Relaxed structures from a DFT study of interstitial B in a stack of monoclinic HfO2(001) between Ti3AlC(001) electrodes

They can include metastable forms and reference structures, such as a clean host or a free molecule. Learned potentials proposed many of the starting structures, and made any amorphous part.

A periodic cell (Al24BC16Hf60O120Ti56, net moment 2.4 μB), relaxed in r2SCAN:
277
Lattice="11.465 0 0 0.1213 11.555 0 -0.1703 -0.0264 27.0617" pbc="T T T"
Al 5.227 0.006 0.018
Al 10.967 0.002 0.044
Ti 5.59 3.087 0.005
Al 8.343 8.815 0.01
Ti 2.539 6.051 0.054
Al 8.249 3.069 0.24
Al 5.4 5.768 0.2
Al 2.502 8.779 0.189
Ti 1.041 1.558 1.812
Ti 6.827 10.192 1.838
Ti 3.866 1.543 1.856
Ti 1.064 4.402 1.889
Ti 9.686 7.281 1.937
C 2.42 0.089 1.965
C 8.165 0.077 2.022
Ti 6.719 1.503 2.034
Ti 9.64 1.499 2.047
C 11.066 2.965 2.036
Ti 3.871 4.372 2.002
Ti 6.872 7.346 1.965
C 5.388 8.732 1.995
C 11.129 8.74 2.02
Ti 3.992 10.202 2.025
Ti 9.672 10.158 1.965
C 5.331 2.968 2.088
Ti 9.688 4.448 2.144
C 2.494 5.849 2.139
C 8.237 5.857 2.077
Ti 1.04 7.255 2.08
Ti 3.972 7.262 2.135
Ti 1.082 10.21 2.063
Ti 6.766 4.441 2.234
Al 5.293 0.067 4.099
Al 11.03 0.08 4.08
Ti 2.472 0.187 4.075
Al 8.203 2.941 4.147
Al 2.461 2.959 4.128
Ti 11.188 2.993 4.125
Al 2.527 8.728 4.126
Al 8.25 8.734 4.123
Ti 11.027 8.677 4.118
Ti 5.492 8.786 4.105
Ti 8.219 11.525 4.098
Ti 5.196 2.92 4.164
Ti 2.452 5.714 4.226
Al 11.101 5.847 4.174
Al 5.342 5.851 4.189
Ti 8.263 5.963 4.211
Ti 9.626 1.47 6.11
Ti 1.075 10.197 6.073
C 2.419 0.053 6.189
C 8.162 0.053 6.191
Ti 6.699 1.441 6.209
Ti 1.051 1.557 6.235
C 5.328 2.941 6.233
C 11.037 2.945 6.216
Ti 6.777 4.394 6.174
Ti 9.674 4.441 6.217
Ti 3.943 7.276 6.202
C 5.383 8.734 6.186
C 11.116 8.729 6.221
Ti 9.663 10.133 6.19
Ti 4.019 10.227 6.179
Ti 3.894 1.472 6.326
Ti 1.027 7.25 6.273
Ti 6.849 7.33 6.327
Ti 1.007 4.394 6.432
C 2.481 5.834 6.351
C 8.213 5.849 6.378
Ti 9.653 7.306 6.412
Ti 6.837 10.163 6.365
Ti 3.826 4.314 6.533
Al 8.228 2.87 8.014
Al 2.522 8.886 8.017
Al 11.018 0.017 8.081
Al 5.394 5.839 8.159
Al 5.271 0.057 8.323
Ti 8.231 0.151 8.306
Al 2.339 2.732 8.283
Ti 10.938 2.741 8.337
Ti 5.515 2.993 8.311
Al 11.026 5.823 8.258
Ti 5.33 8.59 8.277
Ti 11.263 8.921 8.344
Ti 2.376 11.544 8.297
Al 8.359 8.91 8.416
Ti 8.193 5.436 8.538
Ti 2.569 6.199 8.525
B 3.808 4.438 8.934
O 2.422 1.532 9.793
O 4.255 3.537 10.009
O 10.358 5.896 9.983
O 5.769 8.287 10.146
O 8.059 0.891 10.18
O 0.057 2.4 10.274
O 11.241 8.712 10.295
O 5.149 11.435 10.26
O 7.577 4.827 10.507
O 2.513 6.827 10.487
Hf 4.177 1.645 10.925
Hf 6.46 6.474 10.914
Hf 1.8 8.677 10.886
Hf 10.958 4.172 10.963
Hf 0.907 0.731 11.097
Hf 7.785 2.829 11.1
Hf 8.923 10.91 11.111
Hf 3.223 5.06 11.251
Hf 10.173 7.4 11.367
Hf 5.467 9.79 11.398
O 10.494 0.147 11.683
O 5.916 2.373 11.683
O 1.262 4.676 11.707
O 8.164 7.261 11.664
O 3.54 9.375 11.716
O 9.623 3.144 12.147
O 5.13 5.444 12.117
O 2.787 0.739 12.238
O 7.387 10.076 12.232
O 0.571 7.644 12.411
O 3.573 3.197 12.513
O 1.279 10.178 12.499
O 10.435 5.614 12.596
O 8.202 0.901 12.662
O 5.89 7.901 12.665
O 9.733 8.835 12.882
O 0.547 1.722 12.973
O 7.403 3.911 13.05
O 2.89 6.13 13.138
O 5.145 10.884 13.16
Hf 10.047 1.26 13.496
Hf 5.446 3.558 13.461
Hf 7.758 8.23 13.513
Hf 3.113 10.493 13.498
Hf 0.893 5.865 13.559
Hf 6.82 -0.007 13.932
Hf 2.268 2.258 13.904
Hf 9.102 4.57 13.882
Hf 4.575 6.894 13.931
Hf 0.046 9.204 13.898
O 5.886 1.776 14.31
O 1.348 4.038 14.325
O 8.272 6.429 14.293
O 3.628 8.675 14.313
O 10.632 11.044 14.336
O 10.04 2.905 14.826
O 5.493 5.194 14.842
O 3.13 0.564 14.895
O 0.945 7.499 14.945
O 7.827 9.845 14.873
O 8.516 0.825 15.205
O 3.937 3.143 15.152
O 10.864 5.445 15.181
O 6.304 7.77 15.21
O 1.693 10.065 15.168
O 1.166 1.921 15.727
O 8.096 4.278 15.713
O 10.372 8.84 15.665
O 3.593 6.598 15.811
O 5.927 11.234 15.797
Hf 4.815 1.452 16.128
Hf 0.269 3.752 16.122
Hf 7.176 6.082 16.134
Hf 9.511 10.69 16.123
Hf 2.608 8.375 16.153
Hf 8.564 2.462 16.523
Hf 4.006 4.752 16.544
Hf 1.659 0.136 16.556
Hf 10.913 7.074 16.554
Hf 6.344 9.4 16.562
O 6.555 2.176 16.91
O 1.999 4.48 16.907
O 4.341 9.12 16.919
O 8.908 6.726 16.972
O 11.249 11.33 16.953
O 3.554 0.411 17.521
O 10.445 2.724 17.461
O 5.901 5.048 17.509
O 1.339 7.339 17.541
O 8.242 9.664 17.52
O 8.853 0.574 17.783
O 4.279 2.87 17.766
O 11.2 5.196 17.803
O 6.641 7.506 17.813
O 2.078 9.801 17.83
O 8.188 3.516 18.349
O 1.287 1.138 18.385
O 3.645 5.707 18.438
O 10.536 8.141 18.359
O 5.972 10.367 18.423
Hf 10.741 0.841 18.743
Hf 6.184 3.169 18.732
Hf 1.632 5.461 18.766
Hf 8.53 7.795 18.782
Hf 3.97 10.086 18.784
Hf 3.029 1.831 19.17
Hf 9.907 4.196 19.156
Hf 5.374 6.485 19.193
Hf 0.8 8.771 19.203
Hf 7.715 11.101 19.178
O 6.663 1.359 19.539
O 2.027 3.595 19.507
O 4.372 8.249 19.548
O 11.385 10.604 19.621
O 9.082 6.046 19.681
O 10.787 2.512 20.035
O 3.919 0.154 20.135
O 1.692 7.091 20.14
O 6.296 4.789 20.163
O 8.602 9.42 20.159
O 4.709 2.75 20.343
O 9.277 0.416 20.37
O 0.16 5.036 20.449
O 7.043 7.363 20.419
O 2.482 9.653 20.537
O 8.808 3.858 20.948
O 11.164 8.421 21.011
O 6.663 10.812 21.01
O 1.973 1.485 21.061
O 4.381 6.184 21.062
Hf 5.547 1.018 21.333
Hf 1.016 3.31 21.337
Hf 7.935 5.663 21.439
Hf 3.414 7.95 21.439
Hf 10.305 10.292 21.402
Hf 9.247 2.054 21.718
Hf 4.866 4.331 21.793
Hf 0.246 6.647 21.823
Hf 7.12 9.004 21.832
Hf 2.475 11.235 21.915
O 2.814 3.95 22.112
O 7.291 1.643 22.229
O 5.107 8.74 22.208
O 0.523 10.898 22.378
O 11.141 2.284 22.51
O 9.743 5.962 22.508
O 2.116 6.859 22.676
O 4.25 0.034 22.776
O 6.689 4.644 22.831
O 9.081 9.225 22.768
O 9.566 0.232 22.943
O 5.038 2.456 22.892
O 7.437 7.198 22.973
O 0.552 4.723 23.131
O 2.854 9.333 23.29
O 8.861 3.147 23.576
O 11.332 7.761 23.618
O 4.438 5.309 23.67
O 6.791 10.074 23.678
O 1.942 0.715 23.853
Hf 2.493 4.867 23.929
Hf -0.064 0.844 23.966
Hf 6.978 2.537 24.089
Hf 9.317 7.37 24.059
Hf 4.807 9.785 24.107
Hf 3.775 1.576 24.318
Hf 10.318 4.292 24.277
Hf 6.137 6.178 24.424
Hf 8.659 10.667 24.38
Hf 1.624 8.133 24.5
O 5.32 7.976 24.873
O 7.624 0.808 24.96
O 2.645 3.191 25.02
O 8.162 5.971 25.023
O 11.126 2.586 25.057
O 2.228 6.376 25.185
O 5.352 2.351 25.307
O 10.586 11.207 25.298
O 9.035 8.844 25.424
O 4.276 11.437 25.408
Al 2.372 3.007 26.943
Ti 5.125 8.474 26.909
Ti 2.493 11.4 26.934
Ti 7.865 0.355 26.99
Ti 10.831 2.998 26.958
Ti 7.957 5.653 26.979
Al 10.853 5.787 26.963
Ti 10.999 8.682 26.982

A periodic cell (Al24BC16Hf60O120Ti56, net moment 0.7 μB), relaxed in r2SCAN:
277
Lattice="11.465 0 0 0.1213 11.555 0 -0.1703 -0.0264 27.0617" pbc="T T T"
Al 5.275 0.05 0.006
Ti 2.603 6.083 0.037
Al 8.385 8.847 0.015
Al 11.011 0.047 0.052
Al 8.296 3.107 0.219
Al 5.447 5.806 0.211
Al 2.552 8.825 0.168
Ti 1.082 1.595 1.829
Ti 6.882 10.235 1.827
Ti 3.914 1.593 1.855
Ti 1.122 4.438 1.882
Ti 9.733 7.329 1.932
C 2.47 0.135 1.959
C 8.214 0.121 2.021
Ti 6.759 1.537 2.01
Ti 9.675 1.557 2.046
C 11.117 3.01 2.044
Ti 3.936 4.423 2.032
Ti 1.084 7.296 2.049
Ti 6.915 7.381 1.984
C 5.441 8.78 1.984
C 11.179 8.786 2.012
Ti 9.725 10.209 1.975
Ti 4.05 10.257 2.004
C 5.384 3.013 2.089
Ti 9.747 4.497 2.131
C 2.549 5.897 2.102
C 8.291 5.901 2.081
Ti 4.017 7.322 2.121
Ti 1.14 10.249 2.063
Ti 6.84 4.466 2.226
Ti 8.127 0.04 4.098
Al 5.344 0.124 4.113
Al 11.081 0.138 4.079
Ti 2.542 0.234 4.066
Al 2.512 3.009 4.128
Ti 11.224 3.053 4.14
Ti 11.091 8.71 4.11
Al 2.587 8.788 4.098
Al 8.306 8.782 4.12
Ti 5.542 8.874 4.092
Ti 5.291 2.923 4.175
Al 8.261 2.988 4.156
Ti 2.489 5.797 4.173
Al 5.424 5.914 4.171
Al 11.162 5.893 4.171
Ti 8.354 5.994 4.216
Ti 1.15 10.234 6.034
Ti 9.677 1.549 6.133
Ti 3.999 7.36 6.149
C 2.489 0.119 6.167
C 8.219 0.117 6.179
Ti 1.086 1.574 6.244
C 11.126 3.003 6.248
Ti 3.964 4.447 6.245
Ti 6.859 4.441 6.187
Ti 9.738 4.485 6.236
Ti 1.098 7.328 6.238
C 5.453 8.791 6.173
C 11.167 8.787 6.222
Ti 9.72 10.195 6.164
Ti 4.077 10.284 6.203
Ti 6.74 1.49 6.284
C 5.399 2.997 6.28
C 2.552 5.918 6.292
Ti 6.914 7.378 6.303
Ti 3.903 1.588 6.393
Ti 1.126 4.444 6.449
C 8.284 5.905 6.4
Ti 9.736 7.343 6.433
Ti 6.897 10.223 6.356
Al 2.573 8.899 8.036
Al 11.047 0.035 8.052
Al 8.3 2.932 8.062
Al 5.394 5.885 8.112
Ti 2.272 0.026 8.278
Al 5.305 0.074 8.329
Ti 8.29 0.185 8.286
Al 11.104 5.898 8.321
Ti 5.396 8.63 8.255
Ti 11.19 2.765 8.366
Al 2.616 3.072 8.351
Ti 5.351 3.217 8.36
Ti 2.543 6.147 8.436
Al 8.414 8.959 8.399
Ti 11.33 8.972 8.351
Ti 8.301 5.507 8.572
B 1.12 4.485 8.852
O 3.791 3.2 9.885
O 10.108 5.825 9.946
O 2.421 0.873 9.99
O 8.059 0.94 10.145
O 5.73 8.271 10.126
O 11.275 8.506 10.253
O 5.252 11.454 10.277
O 0.017 2.23 10.386
O 7.506 4.792 10.516
O 2.632 6.765 10.498
Hf 11.03 4.134 10.884
Hf 6.365 6.415 10.885
Hf 1.801 8.526 10.906
Hf 4.065 1.533 11.034
Hf 7.78 2.84 11.129
Hf 3.105 4.901 11.146
Hf 8.807 10.928 11.107
Hf 0.821 0.606 11.246
Hf 10.113 7.325 11.38
Hf 5.417 9.757 11.386
O 5.846 2.436 11.555
O 8.088 7.236 11.628
O 3.478 9.412 11.684
O 10.383 0.021 11.766
O 1.221 4.608 11.836
O 5.042 5.337 12.046
O 9.61 3.115 12.149
O 7.33 10.034 12.242
O 2.724 0.73 12.423
O 0.553 7.595 12.429
O 3.517 3.135 12.523
O 1.228 10.148 12.489
O 8.099 0.897 12.65
O 10.414 5.58 12.57
O 5.813 7.836 12.639
O 9.688 8.738 12.904
O 0.47 1.627 13.06
O 7.371 3.853 13.061
O 2.849 6.041 13.138
O 5.09 10.839 13.166
Hf 5.395 3.538 13.421
Hf 9.954 1.223 13.519
Hf 7.693 8.177 13.495
Hf 3.064 10.452 13.534
Hf 0.862 5.817 13.582
Hf 9.089 4.529 13.864
Hf 4.505 6.829 13.906
Hf 11.455 9.162 13.904
Hf 6.882 11.506 13.943
Hf 2.22 2.212 13.972
O 5.8 1.731 14.265
O 8.226 6.38 14.266
O 3.566 8.614 14.293
O 1.297 3.991 14.369
O 10.569 10.997 14.351
O 9.999 2.867 14.846
O 5.448 5.152 14.816
O 7.782 9.8 14.872
O 3.095 0.507 14.97
O 0.902 7.468 14.964
O 8.465 0.797 15.196
O 3.887 3.107 15.162
O 10.813 5.411 15.184
O 6.265 7.732 15.195
O 1.647 10.027 15.174
O 8.068 4.251 15.706
O 10.336 8.809 15.678
O 1.138 1.891 15.785
O 3.558 6.562 15.812
O 5.899 11.209 15.809
Hf 4.776 1.422 16.134
Hf 0.23 3.723 16.146
Hf 7.146 6.048 16.116
Hf 9.474 10.657 16.128
Hf 2.571 8.334 16.156
Hf 8.529 2.441 16.524
Hf 3.97 4.717 16.545
Hf 1.631 0.092 16.59
Hf 10.878 7.043 16.56
Hf 6.313 9.357 16.557
O 6.52 2.163 16.894
O 1.965 4.46 16.92
O 4.304 9.104 16.906
O 8.869 6.703 16.965
O 11.211 11.3 16.962
O 10.408 2.693 17.479
O 5.869 5.023 17.497
O 1.309 7.312 17.549
O 8.209 9.632 17.522
O 3.534 0.387 17.554
O 8.815 0.549 17.779
O 4.247 2.846 17.77
O 11.168 5.171 17.809
O 6.606 7.483 17.805
O 2.049 9.774 17.835
O 8.156 3.496 18.349
O 1.259 1.098 18.415
O 3.619 5.681 18.443
O 10.507 8.112 18.364
O 5.946 10.332 18.425
Hf 10.707 0.821 18.746
Hf 6.153 3.151 18.728
Hf 1.605 5.442 18.772
Hf 8.497 7.776 18.779
Hf 3.946 10.069 18.787
Hf 3.005 1.807 19.185
Hf 9.877 4.173 19.162
Hf 5.348 6.464 19.187
Hf 0.771 8.748 19.207
Hf 7.685 11.077 19.175
O 6.63 1.338 19.528
O 2.001 3.574 19.511
O 4.346 8.227 19.541
O 11.358 10.581 19.623
O 9.056 6.027 19.677
O 10.763 2.493 20.046
O 1.671 7.075 20.145
O 3.898 0.131 20.154
O 6.275 4.772 20.16
O 8.58 9.401 20.159
O 4.688 2.736 20.345
O 9.253 0.4 20.37
O 7.019 7.349 20.414
O 0.138 5.021 20.453
O 2.462 9.638 20.54
O 8.787 3.844 20.952
O 11.144 8.407 21.016
O 6.646 10.802 21.011
O 1.966 1.478 21.082
O 4.366 6.173 21.062
Hf 5.534 1.008 21.334
Hf 1.004 3.301 21.344
Hf 7.921 5.655 21.439
Hf 3.403 7.941 21.437
Hf 10.293 10.282 21.404
Hf 9.24 2.042 21.719
Hf 4.855 4.323 21.793
Hf 0.233 6.635 21.826
Hf 7.104 8.993 21.829
Hf 2.471 11.221 21.923
O 2.803 3.951 22.116
O 7.282 1.635 22.224
O 5.092 8.736 22.209
O 0.514 10.892 22.384
O 11.132 2.279 22.517
O 9.729 5.959 22.508
O 2.104 6.86 22.676
O 4.243 0.034 22.784
O 6.682 4.635 22.834
O 9.065 9.22 22.767
O 9.561 0.225 22.943
O 5.033 2.454 22.889
O 7.426 7.192 22.968
O 0.542 4.726 23.136
O 2.846 9.342 23.291
O 8.861 3.141 23.576
O 11.322 7.759 23.617
O 4.434 5.311 23.667
O 6.782 10.077 23.675
O 1.941 0.711 23.874
Hf 2.485 4.88 23.927
Hf -0.065 0.843 23.97
Hf 6.974 2.543 24.079
Hf 9.31 7.38 24.052
Hf 4.801 9.792 24.112
Hf 3.774 1.592 24.319
Hf 10.312 4.29 24.284
Hf 6.134 6.178 24.429
Hf 8.645 10.672 24.375
Hf 1.615 8.147 24.495
O 5.333 7.981 24.868
O 7.617 0.817 24.959
O 2.651 3.209 25.022
O 8.166 5.981 25.022
O 11.14 2.594 25.058
O 2.248 6.4 25.177
O 5.352 2.389 25.304
O 10.566 11.241 25.317
O 9.049 8.862 25.418
O 4.302 11.465 25.413
Al 2.414 3.044 26.949
Ti 5.177 8.5 26.902
Ti 2.53 11.449 26.927
Ti 7.919 0.383 26.983
Ti 10.88 3.027 26.962
Ti 7.996 5.698 26.984
Al 10.896 5.823 26.952
Ti 11.038 8.737 26.973
Ti 5.458 3.108 27.059

A periodic cell (Al24BC16Hf60O120Ti56, net moment 0.8 μB), relaxed in r2SCAN:
277
Lattice="11.465 0 0 0.1213 11.555 0 -0.1703 -0.0264 27.0617" pbc="T T T"
Al 5.303 0.025 0.008
Ti 5.657 3.115 -0.002
Ti 2.641 6.069 0.036
Al 8.414 8.832 0.021
Al 11.044 0.028 0.051
Al 8.323 3.085 0.226
Al 5.485 5.788 0.214
Al 2.589 8.808 0.175
Ti 1.117 1.576 1.829
Ti 6.917 10.214 1.837
Ti 3.946 1.573 1.857
Ti 1.156 4.421 1.877
Ti 9.766 7.314 1.93
C 2.506 0.117 1.974
C 8.249 0.104 2.028
Ti 6.791 1.514 2.017
C 11.151 2.993 2.041
Ti 3.969 4.402 2.031
Ti 1.121 7.279 2.05
Ti 6.946 7.361 1.994
C 5.474 8.762 2.007
C 11.214 8.77 2.019
Ti 4.085 10.238 2.016
Ti 9.761 10.191 1.978
Ti 9.715 1.536 2.053
C 5.418 2.991 2.089
Ti 9.779 4.478 2.131
C 2.583 5.877 2.103
C 8.323 5.882 2.063
Ti 4.049 7.303 2.128
Ti 1.18 10.228 2.079
Ti 6.873 4.445 2.23
Ti 8.168 0.016 4.107
Al 5.391 0.088 4.125
Al 11.129 0.127 4.085
Ti 2.598 0.218 4.084
Al 2.556 2.984 4.132
Al 8.298 2.969 4.149
Ti 11.285 3.038 4.135
Ti 11.136 8.691 4.114
Al 2.629 8.761 4.118
Ti 5.57 8.846 4.124
Al 8.341 8.769 4.122
Ti 5.317 2.878 4.172
Ti 2.51 5.769 4.177
Al 5.443 5.882 4.171
Al 11.196 5.878 4.162
Ti 8.387 5.976 4.196
Ti 1.198 10.219 6.042
Ti 9.722 1.535 6.123
Ti 9.793 10.192 6.15
C 2.536 0.103 6.189
C 8.263 0.09 6.183
C 11.157 2.991 6.235
Ti 6.887 4.417 6.16
Ti 9.792 4.48 6.236
Ti 4.04 7.337 6.191
Ti 6.932 7.323 6.247
C 5.499 8.767 6.233
C 11.211 8.764 6.223
Ti 4.131 10.263 6.239
Ti 6.798 1.478 6.282
Ti 1.162 1.593 6.277
C 5.433 2.974 6.253
Ti 3.97 4.398 6.277
C 2.594 5.885 6.272
Ti 1.124 7.283 6.28
Ti 1.15 4.431 6.441
C 8.318 5.875 6.363
Ti 9.756 7.333 6.388
Ti 6.96 10.188 6.448
Ti 4.005 1.507 6.463
Al 8.33 2.954 8.035
Al 2.619 8.872 8.03
Al 11.089 0.032 8.056
Al 5.449 5.826 8.119
Ti 8.321 0.259 8.267
Al 2.618 3.062 8.288
Ti 5.507 3.15 8.31
Al 11.14 5.843 8.269
Al 8.451 8.75 8.293
Ti 11.399 8.958 8.347
Ti 2.418 11.541 8.301
Ti 11.127 2.75 8.363
Ti 2.689 6.172 8.382
Ti 5.547 8.618 8.36
Al 5.382 0.029 8.523
Ti 8.291 5.512 8.542
B 7.097 10.176 9.064
O 2.358 0.738 10.039
O 3.241 3.346 10.012
O 10.374 5.866 9.964
O 8.194 1.273 10.073
O 5.33 8.043 10.209
O 0.145 2.359 10.336
O 11.247 8.614 10.27
O 5.016 0.117 10.426
O 2.53 6.686 10.407
O 7.662 4.938 10.568
Hf 6.375 6.472 10.943
Hf 1.811 8.532 10.874
Hf 3.893 1.678 11.028
Hf 10.91 4.123 10.974
Hf 8.58 11.118 10.994
Hf 7.695 2.984 11.121
Hf 5.481 9.789 11.214
Hf 0.737 0.6 11.254
Hf 3.158 4.991 11.318
O 5.719 2.68 11.388
Hf 10.135 7.367 11.373
O 8.104 7.39 11.558
O 3.464 9.465 11.602
O 10.261 0.056 11.685
O 1.176 4.706 11.736
O 9.568 3.131 12.183
O 5.064 5.409 12.164
O 7.324 10.069 12.267
O 2.661 0.8 12.448
O 0.576 7.606 12.4
O 1.198 10.183 12.445
O 7.971 0.961 12.592
O 3.482 3.207 12.607
O 10.357 5.606 12.594
O 5.849 7.86 12.658
O 0.389 1.639 13.043
O 9.717 8.644 13.008
O 7.334 3.854 13.092
O 5.074 10.811 13.113
O 2.833 6.066 13.175
Hf 9.866 1.224 13.479
Hf 5.366 3.564 13.473
Hf 7.71 8.217 13.499
Hf 3.087 10.46 13.462
Hf 0.819 5.842 13.572
Hf 9.056 4.551 13.902
Hf 4.537 6.872 13.933
Hf 11.465 9.19 13.903
Hf 6.818 11.492 13.916
Hf 2.166 2.215 13.988
O 5.734 1.726 14.217
O 1.231 4.002 14.329
O 8.157 6.381 14.251
O 3.539 8.624 14.267
O 10.525 11.005 14.311
O 9.961 2.865 14.847
O 5.428 5.155 14.862
O 7.76 9.808 14.884
O 3.074 0.515 14.963
O 0.881 7.471 14.953
O 8.425 0.809 15.158
O 3.852 3.12 15.185
O 10.775 5.429 15.184
O 6.226 7.744 15.213
O 1.637 10.041 15.153
O 8.053 4.272 15.735
O 10.361 8.851 15.711
O 1.116 1.909 15.788
O 3.555 6.588 15.826
O 5.862 11.214 15.791
Hf 4.741 1.427 16.128
Hf 0.196 3.739 16.139
Hf 7.117 6.066 16.134
Hf 2.554 8.351 16.143
Hf 9.452 10.674 16.11
Hf 8.507 2.437 16.518
Hf 1.618 0.093 16.576
Hf 3.948 4.733 16.558
Hf 10.862 7.066 16.56
Hf 6.293 9.373 16.561
O 6.492 2.178 16.872
O 1.936 4.483 16.901
O 8.849 6.739 16.948
O 4.283 9.119 16.902
O 11.191 11.332 16.937
O 10.39 2.706 17.475
O 5.852 5.036 17.517
O 1.296 7.327 17.544
O 8.196 9.648 17.522
O 3.517 0.396 17.551
O 8.793 0.563 17.76
O 4.227 2.855 17.776
O 11.143 5.183 17.804
O 6.588 7.495 17.814
O 2.028 9.789 17.827
O 1.244 1.1 18.41
O 8.138 3.485 18.352
O 10.493 8.106 18.377
O 5.927 10.344 18.422
O 3.597 5.684 18.453
Hf 10.694 0.83 18.733
Hf 6.134 3.155 18.726
Hf 1.582 5.45 18.768
Hf 8.482 7.786 18.78
Hf 3.928 10.075 18.785
Hf 2.987 1.813 19.184
Hf 9.857 4.175 19.156
Hf 5.332 6.467 19.195
Hf 0.759 8.755 19.204
Hf 7.673 11.084 19.172
O 6.61 1.338 19.519
O 1.98 3.579 19.501
O 4.331 8.234 19.542
O 11.339 10.587 19.608
O 9.028 6.026 19.663
O 10.75 2.498 20.038
O 1.658 7.079 20.142
O 3.883 0.134 20.153
O 6.261 4.773 20.164
O 8.566 9.406 20.156
O 4.673 2.738 20.348
O 9.238 0.406 20.358
O 0.123 5.028 20.448
O 7.005 7.353 20.42
O 2.447 9.643 20.538
O 8.779 3.85 20.952
O 11.138 8.417 21.015
O 6.632 10.803 21.006
O 1.956 1.485 21.079
O 4.356 6.178 21.068
Hf 5.52 1.009 21.333
Hf 0.989 3.306 21.34
Hf 7.911 5.657 21.437
Hf 3.39 7.945 21.439
Hf 10.285 10.289 21.398
Hf 9.234 2.044 21.714
Hf 4.845 4.324 21.796
Hf 0.226 6.64 21.822
Hf 7.094 8.996 21.829
Hf 2.462 11.229 21.922
O 2.789 3.958 22.11
O 7.273 1.634 22.218
O 5.082 8.734 22.212
O 0.506 10.9 22.377
O 11.128 2.27 22.504
O 9.724 5.972 22.493
O 2.097 6.855 22.675
O 4.236 0.03 22.786
O 6.676 4.634 22.832
O 9.057 9.224 22.758
O 9.553 0.227 22.936
O 5.023 2.453 22.892
O 7.419 7.195 22.977
O 0.521 4.727 23.141
O 2.838 9.335 23.294
O 8.855 3.138 23.57
O 11.32 7.766 23.61
O 4.43 5.307 23.674
O 6.772 10.08 23.672
O 1.935 0.715 23.868
Hf 2.473 4.874 23.926
Hf -0.072 0.852 23.972
Hf 9.312 7.386 24.044
Hf 6.971 2.534 24.075
Hf 4.796 9.775 24.117
Hf 3.774 1.579 24.327
Hf 10.28 4.314 24.299
Hf 6.144 6.159 24.43
Hf 8.638 10.671 24.368
Hf 1.613 8.139 24.502
O 5.349 7.971 24.876
O 7.622 0.815 24.961
O 11.127 2.612 25.047
O 2.659 3.204 25.021
O 8.214 5.926 24.988
O 2.263 6.396 25.178
O 5.359 2.369 25.308
O 10.55 11.253 25.319
O 9.031 8.858 25.405
O 4.305 11.448 25.418
Al 2.441 3.029 26.948
Ti 5.212 8.486 26.915
Ti 2.559 11.428 26.933
Ti 7.953 0.364 26.986
Ti 10.902 3.02 26.959
Ti 8.037 5.67 26.968
Al 10.932 5.816 26.96
Ti 11.077 8.717 26.985
